Relaxed point defects in Bi2Te2Se (R-3m)

Each is one defect in a periodic cell, named by the atoms that it adds and removes. Nearby atoms may have rearranged, and its site needn't be the most stable one. Unless it was free, the lattice is the bulk crystal's, which may come from another functional.

One Se vacancy (Bi20Se9Te20, charge +2), loosely relaxed in r2SCAN+rVV10:
49
Lattice="10.7561 -3.726 0 -4.3025 2.484 -10.3114 0 14.9041 0" pbc="T T T"
Se 0.001 2.48 -10.3
Se 4.296 2.474 -10.307
Bi 2.171 1.256 -8.5
Bi 4.276 4.98 -8.476
Bi -2.121 8.698 -8.499
Bi 2.177 8.651 -8.482
Bi 6.446 8.671 -8.48
Bi -0.033 12.408 -8.529
Bi -0.011 4.951 -8.448
Bi 4.266 12.369 -8.393
Bi -2.126 16.12 -8.386
Bi 6.45 1.322 -8.317
Te 4.264 -0.004 -6.654
Te -2.147 3.736 -6.651
Te 2.136 3.718 -6.706
Te 6.44 3.739 -6.659
Te -0.002 7.462 -6.707
Te 4.294 7.452 -6.697
Te 6.426 11.134 -6.67
Te -2.161 11.163 -6.724
Te 2.138 11.179 -6.721
Te -0.041 14.912 -6.713
Te 0.014 9.923 -3.657
Te 8.604 9.924 -3.666
Te 2.193 13.664 -3.661
Te 6.497 -1.256 -3.601
Te 0.028 2.523 -3.644
Te 4.319 2.479 -3.599
Te 8.615 2.497 -3.594
Te 2.16 6.206 -3.622
Te 6.455 6.198 -3.61
Te 4.319 9.941 -3.61
Bi 0.005 12.339 -1.994
Bi 8.582 -2.464 -1.926
Bi 2.19 1.291 -1.924
Bi 6.467 8.709 -1.867
Bi 6.488 1.25 -1.786
Bi 0.007 4.988 -1.837
Bi 4.276 5.007 -1.835
Bi 8.574 4.96 -1.819
Bi 2.179 8.679 -1.841
Bi 4.285 12.402 -1.813
Se 2.14 3.709 -0.002
Se 6.472 3.721 0.001
Se 0 7.449 -0.002
Se 4.285 7.454 -0.006
Se 8.618 7.468 0
Se 2.159 11.185 -0.008
Se 6.455 11.179 -0.014

One Te vacancy (Bi20Se10Te19, charge +2), relaxed in r2SCAN+rVV10:
49
Lattice="10.7561 -3.726 0 -4.3025 2.484 -10.3114 0 14.9041 0" pbc="T T T"
Se -0.001 2.481 -10.3
Se 4.332 2.483 -10.285
Bi 2.179 1.224 -8.485
Bi 6.409 8.634 -8.452
Bi -2.142 8.687 -8.497
Bi 0.015 12.398 -8.47
Bi 4.299 12.406 -8.48
Bi 6.456 1.292 -8.419
Bi 4.329 4.921 -8.417
Bi -0.033 4.955 -8.407
Bi 2.141 8.747 -8.422
Bi -2.088 16.164 -8.387
Te 4.309 -0.033 -6.688
Te 2.147 3.696 -6.695
Te 6.466 3.746 -6.665
Te -0.011 7.467 -6.696
Te 4.273 7.457 -6.69
Te -2.165 11.177 -6.723
Te 2.138 11.189 -6.685
Te 6.443 11.164 -6.735
Te 0.005 14.889 -6.695
Te -2.19 3.716 -6.633
Te 2.133 6.176 -3.684
Te 6.467 6.231 -3.653
Te 0.026 9.914 -3.693
Te 0.031 2.461 -3.604
Te 4.374 2.494 -3.615
Te 8.603 2.474 -3.603
Te 4.311 9.952 -3.622
Te 8.607 9.965 -3.646
Te 2.184 13.663 -3.627
Bi -0.034 12.38 -1.958
Bi 2.235 1.264 -1.872
Bi 4.263 5.035 -1.899
Bi 8.628 5.023 -1.916
Bi 2.13 8.622 -1.914
Bi 6.453 8.708 -1.871
Bi -0.005 4.956 -1.847
Bi 8.801 -2.577 -1.732
Bi 6.456 1.492 -1.681
Bi 4.143 12.308 -1.734
Se 10.687 -3.683 -0.084
Se 2.211 11.219 -0.094
Se 2.167 3.717 -0.002
Se 6.459 3.688 -0.045
Se 4.296 7.445 -0.028
Se 0.023 7.455 -0.032
Se 8.62 7.453 -0.038
Se 6.447 11.17 -0.016

One interstitial Se atom (Bi20Se11Te20, charge -2), relaxed in r2SCAN+rVV10:
51
Lattice="10.7561 -3.726 0 -4.3025 2.484 -10.3114 0 14.9041 0" pbc="T T T"
Se 2.16 6.243 -10.294
Se -0.001 9.925 -10.26
Se -4.238 9.995 -10.309
Se -4.286 17.338 -10.28
Se 4.326 9.916 -10.233
Bi -2.15 8.427 -8.7
Bi 2.26 1.406 -8.648
Bi 4.059 12.521 -8.568
Bi 6.494 1.162 -8.486
Bi 0.035 4.872 -8.538
Bi 4.388 5.078 -8.443
Bi 2.151 8.71 -8.423
Bi 6.574 8.786 -8.194
Bi -0.199 12.461 -8.196
Bi -2.158 15.97 -8.21
Te 4.24 0.1 -6.806
Te 6.468 3.653 -6.755
Te 2.224 3.802 -6.756
Te -0.035 7.315 -6.791
Te -2.162 10.53 -6.78
Te -2.138 3.741 -6.694
Te 2.073 11.184 -6.662
Te 5.974 11.557 -6.691
Te 0.442 15.254 -6.689
Te 4.3 7.511 -6.594
Se -2.188 13.597 -6.566
Te 2.077 13.559 -3.708
Te 6.489 -1.217 -3.581
Te -0.043 2.502 -3.614
Te 4.338 2.466 -3.641
Te 8.615 2.521 -3.591
Te 2.217 6.225 -3.648
Te 6.509 6.249 -3.553
Te 0.018 9.943 -3.576
Te 4.368 9.889 -3.608
Te 8.623 9.986 -3.348
Bi 2.128 1.16 -1.947
Bi 0.035 4.985 -1.899
Bi 4.311 4.963 -1.857
Bi 4.257 12.418 -1.891
Bi 6.442 1.245 -1.828
Bi 8.641 4.983 -1.793
Bi 2.173 8.715 -1.833
Bi 8.598 -2.426 -1.716
Bi 6.42 8.69 -1.724
Bi 0.052 12.405 -1.717
Se 2.194 3.492 -0.176
Se 4.213 -0.062 -0.067
Se 6.265 11.307 -0.062
Se 8.748 0.203 -0.011
Se 2.175 11.132 -0.037

One interstitial Te atom (Bi20Se10Te21, charge -2), relaxed in r2SCAN+rVV10:
51
Lattice="10.7561 -3.726 0 -4.3025 2.484 -10.3114 0 14.9041 0" pbc="T T T"
Se 4.469 2.749 -10.301
Se 2.157 6.246 -10.303
Se -0.026 9.895 -10.276
Se 4.325 9.898 -10.229
Se -4.249 17.335 -10.249
Bi -2.177 8.378 -8.774
Bi 2.272 1.436 -8.656
Bi 4.047 12.527 -8.617
Bi 6.496 1.162 -8.462
Bi 0.043 4.874 -8.548
Bi 4.383 5.103 -8.419
Bi 2.144 8.713 -8.429
Bi 6.568 8.723 -8.253
Bi -0.17 12.458 -8.213
Bi -2.173 16.009 -8.241
Te 4.23 0.092 -6.828
Te 6.471 3.661 -6.753
Te 2.229 3.815 -6.751
Te -0.049 7.314 -6.817
Te -2.159 10.453 -6.842
Te -2.127 3.743 -6.688
Te 2.08 11.188 -6.67
Te 5.963 11.617 -6.734
Te 0.452 15.311 -6.698
Te 4.307 7.544 -6.588
Te -2.21 13.532 -6.324
Te 4.345 2.445 -3.667
Te 2.219 6.219 -3.679
Te 2.056 13.536 -3.729
Te 6.517 -1.228 -3.567
Te -0.07 2.485 -3.601
Te 8.614 2.514 -3.608
Te 6.512 6.27 -3.566
Te 4.388 9.897 -3.611
Te 0.008 9.954 -3.586
Te 8.625 10.03 -3.148
Bi 2.136 1.141 -1.969
Bi 4.307 4.949 -1.884
Bi 0.038 4.988 -1.923
Bi 2.172 8.709 -1.863
Bi 4.257 12.419 -1.903
Bi 6.442 1.253 -1.83
Bi 8.631 4.985 -1.82
Bi 6.376 8.67 -1.684
Bi 0.101 12.382 -1.675
Bi 8.602 -2.345 -1.63
Se 2.207 3.448 -0.221
Se 4.207 -0.064 -0.075
Se 0.068 7.517 -0.021
Se 2.205 11.115 -0.03
Se 6.214 11.324 -0.044

One interstitial Bi atom (Bi21Se10Te20, charge +5), loosely relaxed in r2SCAN+rVV10:
51
Lattice="10.7561 -3.726 0 -4.3025 2.484 -10.3114 0 14.9041 0" pbc="T T T"
Se 2.264 13.57 -10.258
Se -2.105 13.657 -10.285
Bi 2.233 1.359 -8.713
Bi 6.438 8.351 -8.687
Bi -2.146 8.38 -8.637
Bi -2.09 16.412 -8.574
Bi 6.454 1.245 -8.466
Bi 0.054 4.981 -8.524
Bi 0.053 12.227 -8.483
Bi 4.197 12.525 -8.518
Bi 4.295 4.947 -8.375
Bi 2.202 8.665 -8.449
Te 4.152 0.104 -6.781
Te 2.116 3.666 -6.751
Te 0.018 7.407 -6.755
Te -2.091 10.825 -6.818
Te 6.446 3.696 -6.709
Te -2.087 3.859 -6.73
Te 4.34 7.452 -6.686
Te 2.181 11.118 -6.716
Te -0.023 14.875 -6.712
Bi 8.087 10.019 -6.064
Te 6.204 12.245 -5.979
Te 0 2.472 -3.723
Te 4.311 2.518 -3.744
Te 8.645 2.566 -3.731
Te 2.174 6.215 -3.744
Te 6.463 6.214 -3.688
Te 0.061 9.958 -3.654
Te 2.219 13.543 -3.669
Te 6.453 -1.207 -3.587
Te 4.337 9.86 -3.626
Te 8.665 9.91 -3.293
Bi 0.045 4.956 -2.059
Bi 2.169 1.188 -2.013
Bi 6.492 1.549 -1.965
Bi 4.275 4.953 -1.954
Bi 8.613 5.054 -1.943
Bi 2.155 8.636 -1.931
Bi 4.232 12.309 -1.867
Bi 8.726 -2.342 -1.766
Bi 6.327 8.545 -1.787
Bi 0.2 12.253 -1.712
Se 2.133 3.634 -0.126
Se 6.476 3.697 -0.126
Se 0.016 0.025 -0.044
Se 4.17 -0.045 -0.011
Se 8.61 0.055 -0.025
Se 10.738 3.693 -0.015
Se 4.296 7.388 -0.018
Se 8.697 7.401 -0.008

One interstitial Bi atom (Bi21Se10Te20, charge +3), relaxed in r2SCAN+rVV10:
51
Lattice="10.7561 -3.726 0 -4.3025 2.484 -10.3114 0 14.9041 0" pbc="T T T"
Se 0.033 2.538 -10.309
Se -0.037 9.906 -10.273
Se -4.273 17.358 -10.304
Se 2.155 13.708 -10.247
Bi 6.507 8.684 -8.767
Bi 4.298 4.82 -8.533
Bi -2.197 8.501 -8.519
Bi 2.059 8.747 -8.508
Bi 0.071 12.522 -8.453
Bi 4.231 12.468 -8.492
Bi -2.032 16.228 -8.541
Bi 6.448 1.147 -8.419
Bi 0.036 4.995 -8.42
Bi 2.16 1.275 -8.346
Te 4.296 7.383 -6.874
Te -2.128 11.087 -6.864
Te 6.483 11.226 -6.871
Te -2.141 3.72 -6.681
Te 6.411 3.679 -6.705
Te -0.04 7.476 -6.688
Te 2.13 11.19 -6.693
Te 4.288 -0.021 -6.642
Te 2.153 3.761 -6.643
Te -0.02 14.927 -6.646
Bi 6.46 8.692 -5.161
Te 0 2.447 -3.679
Te 8.627 2.508 -3.679
Te 2.174 6.19 -3.674
Te 6.499 -1.198 -3.615
Te 4.298 2.485 -3.639
Te 0.025 9.922 -3.626
Te 2.192 13.637 -3.632
Te 4.288 10.02 -3.455
Te 6.428 6.164 -3.448
Te 8.616 10.003 -3.444
Bi -0.005 4.935 -1.973
Bi 2.118 1.214 -1.899
Bi 6.465 1.335 -1.901
Bi 2.084 8.592 -1.864
Bi 8.613 -2.335 -1.786
Bi 4.187 4.885 -1.78
Bi 8.679 4.92 -1.823
Bi 0.094 12.367 -1.809
Bi 4.351 12.609 -1.801
Bi 6.407 8.704 -1.55
Se 0.001 7.406 -0.069
Se 8.607 0 -0.004
Se 2.124 3.669 -0.01
Se 6.427 3.754 -0.014
Se 8.609 7.451 -0.002
Se 2.194 11.206 -0.045

One interstitial Bi atom (Bi21Se10Te20, charge +4, atomic moments summing to 0.6 μB), loosely relaxed in r2SCAN+rVV10:
51
Lattice="10.7561 -3.726 0 -4.3025 2.484 -10.3114 0 14.9041 0" pbc="T T T"
Se 4.301 2.604 -10.289
Se -2.084 13.662 -10.293
Bi 2.227 1.345 -8.683
Bi 6.432 8.441 -8.693
Bi 4.186 12.445 -8.658
Bi -2.163 8.342 -8.638
Bi -2.158 16.371 -8.562
Bi 0.06 4.957 -8.511
Bi 0.085 12.267 -8.509
Bi 6.44 1.213 -8.436
Bi 4.284 4.993 -8.356
Bi 2.176 8.638 -8.45
Te -2.103 10.82 -6.876
Te 4.203 0.007 -6.795
Te 2.127 3.679 -6.717
Te 6.437 3.687 -6.696
Te -2.111 3.829 -6.714
Te -0.01 7.412 -6.737
Te 4.344 7.492 -6.675
Te 2.192 11.15 -6.74
Te 0.033 14.918 -6.722
Te 6.245 11.945 -6.446
Bi 8.252 9.912 -5.944
Te -0.019 2.497 -3.686
Te 4.319 2.482 -3.718
Te 8.626 2.509 -3.681
Te 2.195 6.218 -3.71
Te 6.458 6.214 -3.683
Te 4.352 9.906 -3.66
Te 0.035 9.954 -3.656
Te 2.198 13.575 -3.697
Te 6.491 -1.139 -3.596
Te 8.655 9.982 -3.143
Bi 2.16 1.176 -2.004
Bi 0.06 4.973 -2.026
Bi 6.455 1.397 -1.905
Bi 4.3 4.918 -1.919
Bi 8.589 4.999 -1.938
Bi 2.165 8.683 -1.928
Bi 4.301 12.395 -1.919
Bi 6.285 8.555 -1.79
Bi 8.616 -2.216 -1.749
Bi 0.224 12.272 -1.717
Se 2.154 3.619 -0.126
Se 0.045 0.01 -0.023
Se 4.238 0.012 -0.024
Se 10.735 3.745 -0.001
Se 6.466 3.752 -0.028
Se 4.277 7.4 -0.003
Se 8.671 7.399 -0.02
Se 6.446 11.165 -0.009

Se in place of one Bi atom (Bi19Se11Te20, charge +1), loosely relaxed in r2SCAN+rVV10:
50
Lattice="10.7561 -3.726 0 -4.3025 2.484 -10.3114 0 14.9041 0" pbc="T T T"
Se 0.046 2.449 -10.265
Se 4.248 2.458 -10.27
Se -2.146 6.211 -10.269
Se 2.152 6.198 -10.3
Se 6.457 6.216 -10.269
Se 0.016 9.956 -10.308
Se 4.308 9.954 -10.302
Se 2.166 13.709 -10.29
Bi 6.435 1.288 -8.512
Bi -0.046 4.94 -8.51
Bi 4.339 4.955 -8.505
Bi 0.051 12.389 -8.542
Bi 4.273 12.379 -8.528
Bi -2.179 16.184 -8.522
Se 2.13 1.224 -8.388
Bi -2.119 8.714 -8.415
Bi 2.163 8.657 -8.441
Bi 6.461 8.707 -8.424
Te 4.071 0.104 -6.831
Te 2.133 3.489 -6.827
Te 0.15 14.999 -6.821
Te -2.21 3.727 -6.715
Te 6.454 3.732 -6.694
Te 0.011 7.399 -6.679
Te 4.281 7.42 -6.675
Te -2.119 11.238 -6.68
Te 2.137 11.166 -6.712
Te 6.436 11.225 -6.688
Te 8.65 9.965 -3.658
Te 6.44 -1.218 -3.634
Te 0.032 2.509 -3.584
Te 4.325 2.499 -3.594
Te 8.62 2.483 -3.59
Te 2.153 6.18 -3.598
Te 6.475 6.215 -3.605
Te 0.012 9.926 -3.62
Te 4.313 9.94 -3.619
Te 2.183 13.669 -3.61
Bi 8.592 -2.472 -1.871
Bi 2.153 8.717 -1.856
Bi 6.467 8.721 -1.868
Bi 0.007 12.421 -1.869
Bi 2.165 1.237 -1.835
Bi 6.448 1.243 -1.82
Bi -0.025 4.978 -1.806
Bi 4.316 4.977 -1.844
Bi 8.611 4.971 -1.837
Bi 4.309 12.429 -1.834
Se 10.753 -3.723 -0.004
Se 2.133 11.167 -0.005

Te in place of one Bi atom (Bi37Se19Te39, charge +1), relaxed in r2SCAN+rVV10:
95
Lattice="-4.3025 9.9361 -10.3114 -15.0586 3.726 0 -4.3025 12.4201 10.3114" pbc="T T T"
Bi -17.22 12.41 -8.479
Bi -12.923 12.407 -8.475
Bi -8.616 12.394 -8.479
Te -4.306 7.448 -6.728
Te -15.066 11.167 -6.731
Te -10.76 11.167 -6.729
Te -6.457 11.167 -6.732
Te -17.212 14.897 -6.729
Te -12.904 14.913 -6.735
Te -8.613 14.884 -6.743
Te -10.757 6.207 -3.604
Te -6.453 6.214 -3.603
Te -17.21 9.938 -3.607
Te -12.902 9.936 -3.61
Te -8.604 9.938 -3.604
Te -4.303 9.941 -3.606
Te -15.059 13.66 -3.606
Te -10.745 13.658 -3.586
Te -6.456 13.664 -3.6
Te -17.216 17.394 -3.61
Te -12.905 17.387 -3.603
Te -8.607 17.392 -3.592
Bi -8.604 4.971 -1.858
Bi -4.296 4.978 -1.856
Bi -15.047 8.698 -1.868
Bi -10.75 8.69 -1.859
Bi -6.453 8.697 -1.864
Bi -17.208 12.423 -1.863
Bi -12.91 12.417 -1.859
Bi -8.594 12.419 -1.853
Bi -19.357 16.153 -1.858
Bi -15.059 16.151 -1.866
Bi -10.745 16.158 -1.852
Bi -6.442 16.155 -1.85
Bi -17.211 19.883 -1.863
Bi -12.894 19.882 -1.85
Bi -12.898 4.973 -1.849
Bi -8.59 19.881 -1.842
Se -0.003 0.005 -0.007
Se -10.755 3.727 -0.009
Se -6.455 3.729 -0.008
Se -2.15 3.731 -0.008
Se -12.912 7.453 -0.012
Se -8.606 7.452 -0.013
Se -4.304 7.481 0.012
Se -15.059 11.162 -0.017
Se -10.759 11.173 -0.004
Se -6.432 11.161 0.015
Se -17.242 14.885 0.006
Se -12.926 14.897 -0.01
Se -8.607 14.893 -0.001
Se -19.366 18.628 -0.015
Se -15.081 18.624 -0.016
Se -10.758 18.623 -0.009
Se -12.918 22.345 -0.011
Se -21.515 22.353 -0.01
Se -17.213 22.356 -0.009
Bi -15.068 6.199 1.836
Bi -10.771 6.202 1.829
Bi -6.457 6.164 1.788
Bi -17.235 9.894 1.796
Bi -12.928 9.924 1.837
Te -4.327 9.921 1.824
Bi -8.645 9.951 1.792
Bi -15.059 13.678 1.791
Bi -10.784 13.658 1.842
Bi -6.497 13.657 1.8
Bi -17.194 17.382 1.792
Bi -12.91 17.388 1.838
Bi -8.613 17.384 1.836
Bi -19.375 21.101 1.831
Bi -15.073 21.104 1.837
Bi -10.764 21.104 1.832
Te -6.374 8.736 3.51
Te -17.306 12.46 3.514
Te -19.371 16.033 3.515
Te -15.077 8.696 3.583
Te -10.744 8.686 3.579
Te -12.939 12.416 3.579
Te -8.62 12.419 3.574
Te -15.063 16.139 3.569
Te -10.763 16.147 3.584
Te -6.456 16.127 3.58
Te -17.225 19.848 3.576
Te -12.91 19.869 3.582
Te -15.074 11.194 6.7
Te -10.753 11.181 6.709
Te -6.455 11.182 6.72
Te -17.211 14.908 6.718
Te -12.912 14.906 6.707
Te -8.605 14.919 6.721
Te -19.362 18.611 6.7
Bi -15.052 13.674 8.462
Bi -10.756 13.661 8.455
Bi -6.442 13.663 8.462

One Bi vacancy (Bi37Se19Te38, charge -3), relaxed in r2SCAN+rVV10:
94
Lattice="-4.3025 9.9361 -10.3114 -15.0586 3.726 0 -4.3025 12.4201 10.3114" pbc="T T T"
Se -4.302 9.933 -10.282
Bi -8.616 12.453 -8.457
Bi -17.23 12.418 -8.449
Bi -12.907 12.44 -8.445
Te -4.313 7.442 -6.71
Te -15.062 11.186 -6.701
Te -10.752 11.193 -6.705
Te -6.466 11.183 -6.709
Te -17.223 14.901 -6.704
Te -12.914 14.902 -6.7
Te -8.6 14.929 -6.669
Te -10.767 13.672 -3.575
Te -12.913 17.396 -3.611
Te -8.579 17.395 -3.568
Te -10.745 6.228 -3.531
Te -6.449 6.231 -3.536
Te -8.589 9.94 -3.538
Te -4.292 9.943 -3.527
Te -17.203 9.967 -3.535
Te -12.903 9.955 -3.537
Te -15.072 13.668 -3.535
Te -6.423 13.661 -3.535
Te -17.217 17.384 -3.522
Te -19.355 21.111 -3.541
Bi -12.904 4.981 -1.809
Bi -8.57 4.991 -1.787
Bi -15.054 8.703 -1.799
Bi -10.729 8.733 -1.79
Bi -8.54 12.41 -1.755
Bi -12.865 12.454 -1.797
Bi -10.773 16.138 -1.84
Bi -6.456 16.14 -1.798
Bi -12.907 19.835 -1.837
Bi -17.194 19.879 -1.795
Bi -8.615 19.876 -1.819
Bi -4.283 5.057 -1.741
Bi -6.408 8.725 -1.738
Bi -17.197 12.449 -1.738
Bi -19.339 16.124 -1.73
Bi -15.087 16.126 -1.749
Se -10.764 3.724 0.029
Se -6.458 3.717 0.025
Se -2.148 3.721 0.026
Se -4.31 7.414 -0.011
Se -12.911 7.451 0.028
Se -8.606 7.451 0.038
Se -15.056 11.178 0.035
Se -10.759 11.188 0.018
Se -6.504 11.204 -0.023
Se -17.164 14.927 0.001
Se -12.858 14.915 0.029
Se -8.615 14.927 0.013
Se -19.355 18.635 0.048
Se -10.753 18.64 0.031
Se -15.026 18.658 0.033
Se -21.512 22.363 0.034
Se -17.208 22.357 0.039
Se -12.897 22.376 0.035
Bi -12.948 17.357 1.847
Bi -15.079 6.228 1.862
Bi -10.752 6.21 1.882
Bi -12.894 9.933 1.871
Bi -17.236 10.069 1.943
Bi -15.177 13.596 1.943
Bi -10.743 13.635 1.854
Bi -6.365 13.568 1.943
Bi -17.323 17.293 1.946
Bi -8.612 17.351 1.856
Bi -19.372 21.104 1.883
Bi -15.084 21.101 1.861
Bi -10.778 21.104 1.851
Bi -6.427 6.349 1.959
Bi -8.475 9.892 1.956
Te -19.363 15.976 3.548
Te -15.053 8.699 3.602
Te -10.754 8.691 3.607
Te -6.349 8.754 3.615
Te -12.878 12.416 3.604
Te -8.582 12.403 3.64
Te -17.312 12.489 3.581
Te -15.067 16.125 3.63
Te -10.76 16.129 3.601
Te -6.455 16.14 3.614
Te -17.205 19.879 3.615
Te -12.913 19.859 3.602
Te -6.442 11.195 6.749
Te -10.759 11.181 6.762
Te -17.202 14.908 6.761
Te -12.898 14.917 6.774
Te -8.604 14.914 6.753
Te -19.36 18.643 6.751
Bi -15.045 13.661 8.508
Bi -10.713 13.695 8.511
Bi -6.465 13.695 8.499

Bi in place of one Te atom (Bi39Se19Te37, charge -1), relaxed in r2SCAN+rVV10:
95
Lattice="-4.3025 9.9361 -10.3114 -15.0586 3.726 0 -4.3025 12.4201 10.3114" pbc="T T T"
Bi -17.209 12.415 -8.468
Bi -12.934 12.416 -8.468
Bi -8.627 12.428 -8.479
Te -4.312 7.439 -6.72
Te -15.063 11.173 -6.725
Te -10.765 11.176 -6.734
Te -6.468 11.179 -6.726
Te -17.22 14.903 -6.731
Te -12.903 14.904 -6.733
Te -8.613 14.913 -6.747
Bi -4.298 9.941 -3.928
Te -10.756 6.212 -3.578
Te -6.457 6.205 -3.595
Te -17.207 9.928 -3.606
Te -12.908 9.943 -3.584
Te -8.616 9.945 -3.601
Te -15.044 13.672 -3.61
Te -10.763 13.667 -3.584
Te -6.47 13.677 -3.611
Te -17.199 17.405 -3.613
Te -12.908 17.392 -3.59
Te -8.6 17.395 -3.587
Bi -6.342 8.765 -1.991
Bi -17.292 12.479 -1.991
Bi -19.357 16.053 -1.995
Bi -12.902 4.981 -1.833
Bi -8.59 4.987 -1.828
Bi -4.293 4.984 -1.842
Bi -15.053 8.717 -1.836
Bi -10.736 8.702 -1.832
Bi -12.916 12.425 -1.837
Bi -8.596 12.426 -1.844
Bi -15.064 16.147 -1.85
Bi -6.437 16.144 -1.841
Bi -10.751 16.155 -1.845
Bi -17.209 19.867 -1.84
Bi -12.899 19.879 -1.842
Bi -8.595 19.877 -1.835
Se -10.772 3.724 0.003
Se -6.451 3.722 -0.006
Se -2.157 3.724 -0.006
Se -12.914 7.443 0.005
Se -8.658 7.421 0.017
Se -4.306 7.445 -0.01
Se -15.026 11.155 0.011
Se -10.756 11.179 -0.006
Se -6.461 11.18 -0.016
Se -17.211 14.908 -0.019
Se -12.911 14.911 -0.007
Se -8.607 14.907 -0.006
Se -15.056 18.628 -0.007
Se -10.758 18.635 0.001
Se -19.363 18.677 0.01
Se -21.518 22.36 -0.002
Se -17.211 22.361 -0.001
Se -12.907 22.354 0.002
Se -8.615 22.353 0.001
Bi -15.058 6.208 1.841
Bi -10.735 6.238 1.823
Bi -6.473 6.216 1.806
Bi -17.224 9.94 1.807
Bi -12.943 9.943 1.82
Bi -8.617 9.92 1.807
Bi -4.321 9.926 1.797
Bi -15.087 13.646 1.796
Bi -10.772 13.645 1.836
Bi -6.456 13.64 1.802
Bi -17.238 17.369 1.798
Bi -12.927 17.374 1.836
Bi -8.613 17.37 1.833
Bi -19.375 21.073 1.812
Bi -15.08 21.106 1.835
Bi -10.766 21.109 1.838
Te -15.071 8.693 3.582
Te -10.75 8.702 3.58
Te -6.451 8.694 3.557
Te -17.223 12.42 3.557
Te -12.922 12.421 3.573
Te -8.6 12.41 3.56
Te -19.368 16.131 3.558
Te -15.08 16.129 3.56
Te -10.761 16.133 3.579
Te -6.464 16.128 3.573
Te -17.217 19.855 3.573
Te -12.92 19.866 3.579
Te -15.055 11.182 6.722
Te -10.756 11.179 6.725
Te -6.448 11.184 6.725
Te -17.207 14.909 6.731
Te -12.908 14.911 6.728
Te -8.602 14.911 6.724
Te -19.362 18.642 6.727
Bi -15.045 13.671 8.476
Bi -10.748 13.666 8.469
Bi -6.443 13.673 8.476
